Relaxed crystal structures

Bi25VO40 (C2), relaxed in r2SCAN:
{"group": "C2", "cell": {"a": 14.591, "b": 10.28, "c": 14.561, "beta": 89.95}, "sites": [["Bi", "2a", 0, 0, 0], ["Bi", "4c", 0.0702, 1.0059, 0.2472], ["Bi", "4c", 0.0761, 0.506, 0.7533], ["Bi", "4c", 0.0766, 0.2041, 0.5995], ["Bi", "4c", 0.0862, 0.6898, 0.0953], ["Bi", "4c", 0.0908, 0.3279, 0.0825], ["Bi", "4c", 0.1026, 0.8454, 0.5762], ["Bi", "4c", 0.1479, 0.3484, 0.328], ["Bi", "4c", 0.1532, 0.8384, 0.8327], ["Bi", "4c", 0.1623, 0.1923, 0.8477], ["Bi", "4c", 0.1738, 0.703, 0.3463], ["Bi", "4c", 0.245, 0.0219, 0.0662], ["Bi", "4c", 0.2495, 0.0525, 0.4277], ["V", "2b", 0, 0.5268, 0.5], ["O", "4c", -0.002, 0.1382, 0.8864], ["O", "4c", 0.0002, 0.3245, 0.3027], ["O", "4c", 0.001, 0.6234, 0.5961], ["O", "4c", 0.001, 0.8415, 0.1821], ["O", "4c", 0.0546, 0.0336, 0.6859], ["O", "4c", 0.0547, 0.5334, 0.1936], ["O", "4c", 0.0963, 0.4299, 0.4989], ["O", "4c", 0.1211, 0.3839, 0.8674], ["O", "4c", 0.1239, 0.8899, 0.3647], ["O", "4c", 0.14, 0.8945, 0.9939], ["O", "4c", 0.1309, 0.1616, 0.3823], ["O", "4c", 0.1298, 0.6479, 0.8704], ["O", "4c", 0.1797, 0.1985, 0.0001], ["O", "4c", 0.1763, 0.2747, 0.1901], ["O", "4c", 0.1805, 0.7729, 0.6834], ["O", "4c", 0.1823, 0.5129, 0.0557], ["O", "4c", 0.1863, 0.2675, 0.6797], ["O", "4c", 0.1896, 1.0154, 0.5556], ["O", "4c", 0.1919, 0.757, 0.1784], ["O", "4c", 0.2002, 0.724, 0.4969]]}

Ba3V2O8 (R-3m), relaxed in r2SCAN:
{"group": "R-3m", "cell": {"a": 5.79, "c": 21.344}, "sites": [["Ba", "3a", 0, 0, 0], ["Ba", "6c", 0, 0, 0.2051], ["V", "6c", 0, 0, 0.4072], ["O", "6c", 0, 0, 0.3276], ["O", "18h", 0.161, 0.839, 0.5657]]}

Zn2V2O7 (C2/c), relaxed in r2SCAN:
{"group": "C2/c", "cell": {"a": 7.47, "b": 8.262, "c": 10.1, "beta": 111.62}, "sites": [["Zn", "8f", 0.1773, 0.0744, 0.4791], ["V", "8f", 0.2436, 0.255, 0.7936], ["O", "4e", 0, 0.6879, 0.25], ["O", "8f", 0.1108, 0.096, 0.105], ["O", "8f", 0.2156, 0.2703, 0.3618], ["O", "8f", 0.2169, 0.4163, 0.1143]]}

Zn3V2O8 (Cmce), relaxed in r2SCAN:
{"group": "Cmce", "cell": {"a": 6.053, "b": 11.54, "c": 8.243}, "sites": [["Zn", "4a", 0, 0, 0], ["Zn", "8e", 0.25, 0.1361, 0.25], ["V", "8f", 0, 0.3777, 0.1202], ["O", "8f", 0, 0.2501, 0.2277], ["O", "8f", 0, -0.0005, 0.2453], ["O", "16g", 0.2716, 0.1183, 0.9989]]}

LaV3O9 (P21/m), relaxed in r2SCAN:
{"group": "P2_1/m", "cell": {"a": 4.974, "b": 9.489, "c": 7.44, "beta": 100.25}, "sites": [["La", "2e", 0.0784, 0.25, 0.0009], ["V", "2e", 0.7358, 0.25, 0.3487], ["V", "4f", 0.4441, 0.5725, 0.3011], ["O", "2e", 0.0654, 0.25, 0.3532], ["O", "2e", 0.6141, 0.25, 0.125], ["O", "2e", 0.7165, 0.25, 0.723], ["O", "4f", 0.2227, 0.0089, 0.1442], ["O", "4f", 0.2817, 0.1096, 0.7815], ["O", "4f", 0.3883, 0.5926, 0.5598]]}

VBO4 (I-4), relaxed in r2SCAN:
{"group": "I-4", "cell": {"a": 4.823, "c": 7.226}, "sites": [["V", "2a", 0, 0, 0], ["B", "2c", 0, 0.5, 0.25], ["O", "8g", 0.0997, 0.2727, 0.1342]]}

SnV4O12 (C2), relaxed in r2SCAN:
{"group": "C2", "cell": {"a": 10.219, "b": 8.897, "c": 5.867, "beta": 110}, "sites": [["Sn", "2a", 0, -0.0071, 0], ["V", "4c", 0.1966, 0.3287, 0.9781], ["V", "4c", 0.209, 0.5084, 0.4951], ["O", "4c", 0.1163, -0.0001, 0.3557], ["O", "4c", 0.1297, 0.8295, 0.9466], ["O", "4c", 0.1349, 0.4262, 0.7041], ["O", "4c", 0.1332, 0.1519, 0.9425], ["O", "4c", 0.1496, 0.4215, 0.198], ["O", "4c", 0.1667, 0.6805, 0.4633]]}
